Relaxed structures: amorphous Si13Te87 oxide

A learned potential made each cell by melting and quenching, and DFT then relaxed it at 0 K.

A cell of the glass, with its volume free (O66Si4Te29), relaxed in r2SCAN+rVV10:
99
Lattice="11.6437 0 0 0 11.6437 0 0 0 11.6437" pbc="T T T"
O 2.619 2.21 0.058
O 1.896 8.846 0.18
O 3.917 0.043 0.328
Te 10.937 7.478 0.58
O 1.3 11.324 1.132
O 1.93 4.949 1.283
O 7.344 6.904 1.275
Te 5.708 10.853 1.275
O 11.272 9.218 1.649
Te 2.44 1.325 1.718
O 0.672 2.226 1.661
O 7.675 10.91 1.833
Te 1.539 9.662 1.984
O 5.851 0.948 2.141
Te 7.863 1.156 2.291
O 10.165 6.939 2.304
O 9.92 0.361 2.516
O 9.884 3.291 2.652
Te 8.958 5.489 2.703
Si 2.144 4.423 2.817
O 5.581 5.611 2.786
O 3.001 3.05 2.865
O 3.455 10.711 3.064
Te 6.171 7.423 3.176
Te 11.376 2.52 3.422
Te 10.187 10.353 3.4
O 0.67 4.22 3.529
O 0.412 10.521 3.626
O 2.937 5.538 3.727
O 7.837 6.713 3.747
O 7.767 1.256 4.146
O 9.755 5.372 4.431
Te 4.67 5.002 4.498
O 5.074 6.869 4.826
Te 4.064 10.295 4.8
O 6.903 8.707 4.858
O 2.551 9.097 5.247
O 10.005 11.159 5.162
O 5.162 0.471 5.31
Te 11.061 6.72 5.27
O 10.709 3.029 5.462
O 2.778 0.042 5.554
O 9.685 7.989 5.64
Te 3.611 1.782 5.706
Te 8.057 3.467 5.741
O 6.778 4.79 5.741
O 1.763 2.63 5.918
Te 7.092 0.288 6.05
Te 7.683 7.758 6.298
Te 1.08 9.736 6.318
O 6.728 2.165 6.39
O 3.948 5.22 6.421
O 0.567 7.928 6.623
Si 10.18 0.001 6.695
O 11.066 5.595 6.767
O 11.553 0.878 6.902
Te 0.165 2.777 6.928
O 8.841 0.852 7.011
O 4.726 9.688 6.993
Te 4.056 6.982 7.22
O 7.732 9.272 7.395
O 8.815 3.67 7.511
O 3.892 1.79 7.569
O 5.842 7.167 7.646
O 10.452 10.356 7.645
O 6.443 0.069 7.915
O 1.995 9.948 7.905
Te 5.756 10.014 8.476
Te 0.406 6.313 8.68
Te 4.033 3.277 8.933
O 3.618 5.956 8.852
O 10.093 1.857 9.234
Te 8.269 2.631 9.156
O 2.188 3.125 9.168
O 10.185 6.68 9.223
O 11.254 4.549 9.376
Te 10.034 9.567 9.42
O 4.331 11.085 9.402
O 0.409 8.422 9.537
O 3.269 8.32 9.588
O 8.592 4.353 9.955
Te 1.916 9.656 9.975
O 4.814 1.987 10.119
Si 9.943 5.249 10.083
O 8.859 11.082 10.071
O 11.312 10.761 10.181
O 1.43 6.011 10.44
Si 4.751 0.437 10.611
O 5.529 6.347 10.667
Te 3.528 6.591 10.709
Te 10.001 0.751 10.89
O 3.522 4.471 10.871
O 8.467 1.914 11.096
Te 7.02 7.444 11.148
Te 1.675 3.912 11.23
O 6.232 11.64 11.212
O 9.586 8.489 11.441
O 10.014 5.675 11.642
O 6.035 8.944 11.573

A cell of the glass, with its volume free (O68Si5Te29), relaxed in r2SCAN+rVV10:
102
Lattice="11.7821 0 0 0 11.7821 0 0 0 11.7821" pbc="T T T"
O 1.928 1.467 0.07
O 8.299 0.214 0.186
O 10.476 10.218 0.17
Te 0.841 11.702 0.21
Te 4.402 6.075 0.289
Te 9.596 8.511 0.287
O 9.108 3.93 0.61
O 3.653 9.53 0.631
O 11.74 4.303 1.464
O 8.894 6.375 1.493
O 8.154 8.95 1.493
Te 9.068 1.53 1.641
Te 7.54 5.035 1.586
O 7.318 2.22 1.713
O 3.407 7.101 1.785
Te 5.322 1.459 1.931
O 10.676 8.584 2.038
O 0.505 0.736 2.086
O 5.91 11.197 2.163
Te 1.889 2.003 2.338
O 0.618 6.627 2.391
O 1.531 9.093 2.421
O 3.349 0.833 2.525
O 6.574 6.701 2.48
O 4.877 3.364 2.592
Te 3.41 8.754 2.616
Si 0.104 5.164 2.849
Si 0.234 8.139 2.787
O 8.852 0.215 3.009
Te 7.959 7.837 3.072
O 9.956 2.744 3.226
O 7.824 4.499 3.346
O 10.522 5.329 3.701
O 6.598 9.053 3.651
O 5.794 1.285 3.779
O 1.307 4.547 3.8
Te 6.591 11.107 3.931
O 4.505 5.403 4.186
O 1.244 1.859 4.259
O 3.076 7.742 4.404
O 11.708 8.247 4.388
Te 5.161 3.572 4.489
Te 9.46 3.925 4.619
Te 10.177 0.736 4.751
O 4.877 10.704 4.752
O 3.477 3.024 5.032
O 8.763 1.83 5.365
Te 1.356 3.406 5.35
Te 4.377 6.77 5.5
O 9.479 10.817 5.465
O 11.195 3.439 5.571
Te 0.807 8.301 6.068
Si 4.712 11.217 6.298
O 6.18 5.196 6.38
O 5.841 0.585 6.528
O 2.997 5.992 6.513
O 0.102 9.961 6.475
O 3.215 11.724 6.546
O 10.843 0.791 6.672
O 11.234 7.094 6.758
O 8.553 6.497 7.09
O 5.044 9.882 7.199
O 9.191 8.979 7.274
Te 10.134 10.855 7.31
O 8.512 3.901 7.475
Te 7.261 1.238 7.724
O 8.167 11.371 7.691
Te 7.129 5.212 7.962
O 5.507 7.385 8.131
Te 9.858 7.438 8.071
Te 2.064 0.09 8.17
O 2.337 9.913 8.228
O 1.805 7.499 8.545
Te 6.149 9.049 8.483
O 6.095 3.456 8.557
Te 9.959 3.34 8.681
Te 2.98 6.015 8.802
O 1.231 2.161 8.962
O 3.659 0.549 9.119
O 1.351 4.99 9.069
O 6.31 0.443 9.224
O 3.525 3.731 9.172
O 8.944 1.908 9.312
O 11.478 8.96 9.306
Si 5.043 3.615 9.777
O 9.446 4.795 9.829
Te 1.488 9.078 9.761
O 4.883 9.479 9.878
O 1.279 11.189 10.015
Si 4.946 0.73 10.091
Te 1.714 3.375 10.229
O 5.382 4.947 10.616
O 5.016 2.252 10.669
O 11.424 3.462 10.698
O 8.473 9.464 10.704
Te 9.459 11.312 10.673
O 2.937 6.359 10.863
O 11.043 0.732 11.31
O 4.939 11.585 11.4
O 5.49 7.507 11.6
Te 10.575 4.874 11.674
Te 5.401 9.69 11.759

A cell of the glass, with its volume free (O66Si4Te29), relaxed in r2SCAN+rVV10:
99
Lattice="11.538 0 0 0 11.538 0 0 0 11.538" pbc="T T T"
O 4.615 4.682 0.137
O 0.682 1.428 0.249
Te 6.092 1.077 0.279
O 9.458 6.01 0.252
O 1.175 9.495 0.335
O 9.682 1.818 0.438
O 4.482 7.897 0.374
O 11.209 3.919 0.629
O 7.644 7.957 0.551
O 4.802 11.433 0.91
O 7.577 0.108 0.994
Te 11.019 10.276 1.029
Te 3.092 4.205 1.121
Te 5.287 6.487 1.333
O 0.121 6.803 1.3
Te 9.143 7.214 1.69
O 2.42 0.558 1.866
Te 1.698 8.22 1.869
Te 10.408 2.58 2.034
O 9.018 3.877 2.198
O 3.656 5.899 2.156
O 9.29 10.199 2.292
Si 8.338 11.49 2.446
O 7.804 6.078 2.479
O 0.086 9.156 2.514
O 9.2 1.246 2.924
O 5.534 7.701 2.879
O 2.838 9.557 2.891
Te 3.743 11.222 2.916
O 4.474 2.258 3.131
O 1.097 4.446 3.201
O 10.169 6.061 3.508
O 7.117 11.252 3.502
O 6.988 3.266 3.63
O 1.317 7.273 3.709
Te 8.425 4.695 3.846
Te 1.965 2.166 4.085
Te 0.373 5.749 4.275
O 2.692 0.4 4.487
O 4.946 4.792 4.484
Si 5.533 7.87 4.461
Te 5.376 2.918 4.622
O 10.044 3.625 4.612
O 5.51 9.487 4.777
Si 6.792 10.521 4.899
O 0.432 1.701 5.176
O 4.227 7.254 5.205
Te 10.516 9.042 5.225
O 6.838 7.216 5.257
O 8.01 9.548 5.33
O 2.97 3.011 5.415
Te 3.501 5.562 5.667
O 6.456 0.11 5.996
Te 10.209 2.168 5.962
O 10.302 10.747 6.054
O 0.446 8.598 6.189
O 9.434 7.845 6.493
Te 7.578 8.142 6.789
O 11.261 3.502 7.007
O 4.672 4.888 7.07
O 2.662 6.873 7.082
O 8.767 3.349 7.164
Te 10.256 5.154 7.248
Te 2.793 9.542 7.183
O 7.586 6.266 7.634
O 1.075 11.005 7.617
Te 2.219 1.281 7.678
O 10.639 1.142 7.806
O 0.243 6.013 7.845
O 3.466 11.353 7.809
O 6.793 1.826 7.906
O 4.525 9.016 7.915
Te 10.72 10.803 8.045
Te 6.446 11.502 8.021
O 3.927 2.347 8.179
O 8.154 10.78 8.195
Si 7.934 2.836 8.481
O 2.452 4.645 8.668
O 2.006 8.796 8.739
Te 4.244 4.083 8.808
Te 1.976 6.647 8.818
O 7.101 4.102 9.1
O 9.6 5.147 9.12
O 1.654 1.462 9.438
O 8.833 7.852 9.443
Te 7.856 5.927 9.488
O 3.955 6.859 9.484
O 8.774 2.104 9.639
O 6.34 8.356 9.776
Te 4.472 8.638 9.954
O 10.607 0.003 10.089
O 6.199 0.21 10.186
Te 10.663 1.892 10.278
Te 8.135 9.133 10.642
Te 2.394 0.797 11.335
O 3.379 2.406 11.373
Te 11.472 5.598 11.403
O 1.95 5.219 11.527
O 10.049 8.989 11.518

A cell of the glass, with its volume free (O66Si4Te29), relaxed in r2SCAN+rVV10:
99
Lattice="11.371 0 0 0 11.371 0 0 0 11.371" pbc="T T T"
Te 7.129 8.465 0.096
O 4.6 1.098 0.485
O 8.951 0.563 0.558
Te 0.921 3.473 0.562
O 10.478 4.042 0.598
O 5.423 7.99 0.552
O 7.868 4.326 0.713
O 1.48 9.064 1.038
O 7.007 10.23 1.026
Te 4.649 3.393 1.283
O 4.374 5.346 1.536
Si 8.241 11.065 1.72
O 10.56 7.757 1.791
Te 4.394 10.801 1.837
O 1.236 5.584 1.855
O 7.868 7.752 1.908
O 2.581 0.085 2
Te 2.883 6.455 1.956
Te 0.89 10.53 2.012
Te 8.883 3.711 2.15
O 0.43 2.322 2.156
O 3.177 3.067 2.316
O 9.319 9.989 2.316
Si 9.234 8.362 2.522
O 7.718 0.663 2.914
O 9.917 5.231 2.924
O 5.111 0.608 3.095
O 4.052 9.255 3.105
O 7.485 4.322 3.368
O 0.932 9.843 3.748
Si 0.477 2.39 3.762
Te 5.845 7.808 3.816
O 6.942 9.262 3.923
O 2.897 5.822 4.035
O 9.604 8.095 4.102
O 10.36 1.915 4.213
Te 11.246 5.646 4.179
O 0.725 3.93 4.322
O 1.674 1.524 4.435
Te 6.671 0.201 4.512
O 5.248 4.704 4.595
Te 2.941 8.905 4.822
Te 3.398 4.197 4.876
O 7.085 6.703 4.889
O 3.394 10.771 5.026
O 6.633 1.979 5.239
Te 7.032 4.85 5.242
O 8.643 0.19 5.396
O 4.706 8.238 5.377
Te 10.25 9.396 5.381
O 10.044 5.297 5.623
Te 9.371 1.867 5.925
O 0.121 8.018 5.915
Te 2.318 0.642 6.048
O 3.753 1.729 6.352
O 3.114 4.87 6.608
O 8.908 9.012 6.588
O 10.882 1.259 6.804
O 2.393 9.205 6.786
O 0.514 5.072 7.137
O 5.934 11.332 7.114
O 5.916 5.225 7.153
O 8.553 6.297 7.222
Si 10.179 5.565 7.342
Te 6.108 1.797 7.41
O 6.566 8.284 7.38
Te 1.091 7.98 7.67
O 7.964 1.535 7.927
O 1.83 2.828 8.078
Te 8.289 7.912 8.141
O 11.35 9.515 8.105
O 9.639 4.225 8.15
Te 5.268 9.525 8.24
O 10.664 6.917 8.253
Te 1.91 4.738 8.37
O 1.156 0.435 8.71
Te 0.186 2.069 8.895
Te 5.72 5.417 8.971
O 4.305 7.92 9.228
O 9.927 0.037 9.364
O 5.598 1.518 9.366
O 6.952 4.001 9.459
O 7.032 6.669 9.494
O 1.722 8.739 9.647
O 6.517 9.718 9.647
O 3.921 10.721 9.698
O 0.671 4.349 9.845
Te 0.277 10.321 9.863
Te 8.299 0.758 10.015
Te 3.863 1.25 10.094
Te 8.794 4.396 10.091
O 9.059 2.473 10.235
O 10.351 8.971 10.636
O 0.725 1.856 10.842
Te 3.374 8.515 10.787
O 3.916 3.406 10.893
O 9.225 6.626 11.019
O 2.797 6.762 11.258
Te 10.901 7.258 11.334

A cell of the glass, with its volume free (O68Si5Te29), relaxed in r2SCAN+rVV10:
102
Lattice="11.647 0 0 0 11.647 0 0 0 11.647" pbc="T T T"
Te 3.074 1.553 0.005
O 3.347 3.385 0.006
O 9.703 5.716 0.085
O 1.583 9.089 0.205
O 4.559 9.276 0.512
O 5.395 5.212 0.843
O 7.468 6.837 0.938
Te 10.154 9.278 1.036
O 11.047 10.916 1.063
O 7.793 0.791 1.296
O 8.129 3.423 1.43
Te 3.477 7.734 1.378
O 1.754 1.707 1.545
O 10.78 3.138 1.641
Si 6.218 6.238 1.79
Te 1.273 10.24 2.07
O 11.598 8.665 2.168
Te 6.561 10.956 2.224
O 5.173 7.389 2.265
O 8.951 9.743 2.417
O 5.156 0.501 2.616
O 1.584 4.198 2.633
Te 9.419 4.297 2.56
O 2.863 9.094 2.568
Te 0.604 2.582 2.856
O 2.681 6.55 2.943
O 6.8 5.508 3.093
O 5.983 9.679 3.636
O 7.605 0.028 3.713
Si 2.193 5.261 3.766
Te 9.503 11.434 3.816
O 0.855 10.374 3.934
O 10.812 3.828 3.97
O 8.317 3.588 4.083
Te 6.424 3.791 4.129
Te 3.775 0.294 4.196
O 3.841 2.167 4.168
O 3.37 4.696 4.735
O 0.898 5.782 4.715
O 1.305 3.099 5.135
O 9.428 10.104 5.113
O 9.42 1.185 5.168
Te 9.607 7.972 5.165
Te 1.632 8.505 5.204
Te 5.215 6.841 5.296
O 6.88 7.807 5.392
O 6.309 5.133 5.507
O 9.915 6.006 5.468
Te 6.216 9.858 5.524
O 5.141 11.587 5.452
O 11.433 8.243 5.748
Te 11.332 4.705 5.782
O 4.599 8.908 5.755
O 2.593 0.846 5.861
O 6.507 2.695 5.905
Te 2.969 2.901 5.974
Te 0.706 11.537 6.417
O 2.404 7.396 6.545
O 1.851 9.945 6.463
Si 9.478 1.54 6.744
O 9.039 8.309 6.944
O 11.071 1.689 7.068
O 8.921 3.044 7.116
O 5.026 6.592 7.155
Te 7.142 3.683 7.401
O 11.011 10.448 7.483
O 8.737 0.416 7.644
O 0.35 5.623 7.575
O 1.867 2.932 7.733
O 1.342 0.367 8.164
Te 3.635 7.768 8.152
Te 7.784 7.332 8.26
Te 11.277 7.133 8.409
O 9.561 6.3 8.489
O 7.011 9.029 8.496
O 6.604 2.505 8.724
O 2.956 6.121 8.711
Te 0.54 2.049 8.875
Te 9.792 10.867 8.878
Te 5.63 0.606 9.039
O 1.877 8.514 9.142
O 10.589 0.7 9.672
O 4.763 10.488 9.713
O 4.204 1.54 9.762
Te 2.916 4.578 9.95
O 4.847 4.718 9.962
O 4.915 7.639 9.99
O 11.186 9.656 10.085
O 8.141 7.466 10.218
Te 1.404 9.984 10.184
O 0.009 6.87 10.256
O 6.848 0.462 10.496
O 1.604 1.422 10.497
O 0.217 4.063 10.564
Te 5.782 9.166 10.633
O 7.329 4.983 10.678
Si 5.872 4.395 11.171
O 2.275 5.75 11.296
Si 8.258 6.211 11.268
Te 7.874 2.037 11.578
O 6.119 2.819 11.567
Te 0.215 5.54 11.615

A cell of the glass, with its volume free (O66Si4Te29), relaxed in r2SCAN+rVV10:
99
Lattice="11.5715 0 0 0 11.5715 0 0 0 11.5715" pbc="T T T"
O 1.263 8.648 0.129
Te 1.073 0.526 0.273
O 7.858 11.258 0.277
O 10.201 1.182 0.35
O 3.364 7.062 0.402
Te 4.388 5.17 0.462
O 10.016 4.824 0.647
O 2.895 0.723 0.765
Te 8.792 8.853 0.818
O 5.273 0.205 0.911
O 5.312 3.41 1.05
O 8.53 7.071 1.18
O 7.653 2.071 1.276
Si 6.915 3.512 1.314
O 11.326 7.08 1.547
O 7.07 9.29 1.581
Si 0.794 8.337 1.672
O 3.109 4.889 1.846
O 5.598 6.127 1.857
Si 3.908 11.478 1.896
O 0.548 1.377 1.983
O 2.854 10.184 2.028
Te 6.769 11.179 1.998
O 0.043 9.713 2.12
Te 10.229 1.863 2.243
Te 10.213 5.737 2.35
O 9.679 0.103 2.753
O 7.235 4.213 2.762
O 11.538 4.494 2.784
O 1.912 7.857 2.763
Te 3.745 8.632 2.848
O 5.086 10.42 2.804
O 3.86 1.047 3.117
Te 6.014 5.582 3.603
Te 2.941 5.036 3.815
Te 11.092 10.598 3.848
O 2.106 2.96 3.913
O 4.7 4.154 3.903
O 10.043 8.928 3.925
O 4.166 6.574 4.059
O 10.786 2.131 4.286
Te 2.617 1.28 4.538
O 3.384 9.162 4.628
O 10.043 4.968 4.84
O 7.49 9.344 4.916
O 7.882 1.215 4.998
Te 0.037 3.642 5.05
Te 5.979 1.768 5.226
O 0.903 9.84 5.233
O 8.468 6.865 5.333
O 5.505 11.511 5.367
O 9.744 10.899 5.48
Te 9.083 8.696 5.645
O 3.863 1.95 5.759
Te 1.941 8.436 5.906
O 2.733 4.989 6.02
Si 8.693 0.391 6.122
O 7.712 4.375 6.279
O 0.809 2.04 6.391
Te 6.05 9.872 6.411
Te 9.239 5.405 6.495
O 10.539 3.647 6.809
O 5.262 4.426 6.938
O 7.601 11.05 7.008
O 6.269 1.999 7.067
O 9.438 1.358 7.18
O 3.156 9.074 7.171
Te 3.357 4.105 7.55
O 0.501 8.618 7.579
O 7.15 8.674 7.706
Te 11.148 1.958 7.834
O 0.137 11.491 7.76
Te 3.246 11.114 7.895
Te 6.677 3.713 8.061
O 5.086 10.579 8.094
Te 5.266 6.898 8.196
O 9.626 9.467 8.283
O 3.627 5.762 8.537
O 1.305 3.944 8.742
O 6.669 5.709 8.779
Te 11.553 9.938 8.806
O 3.721 1.129 8.962
Te 7.993 10.004 9.133
O 5.123 3.405 9.346
O 2.228 10.43 9.325
O 9.477 4.134 9.602
O 9.284 11.504 9.743
O 4.921 7.713 9.783
O 6.494 1.131 9.94
Te 4.804 1.806 10.384
O 1.231 6.193 10.383
Te 2.434 7.656 10.477
O 8.395 8.621 10.534
Te 1.162 4.162 10.583
O 1.13 1.941 10.665
Te 8.826 5.387 10.755
Te 8.481 1.279 10.909
O 3.008 4.022 10.953
O 7.415 4.377 11.558
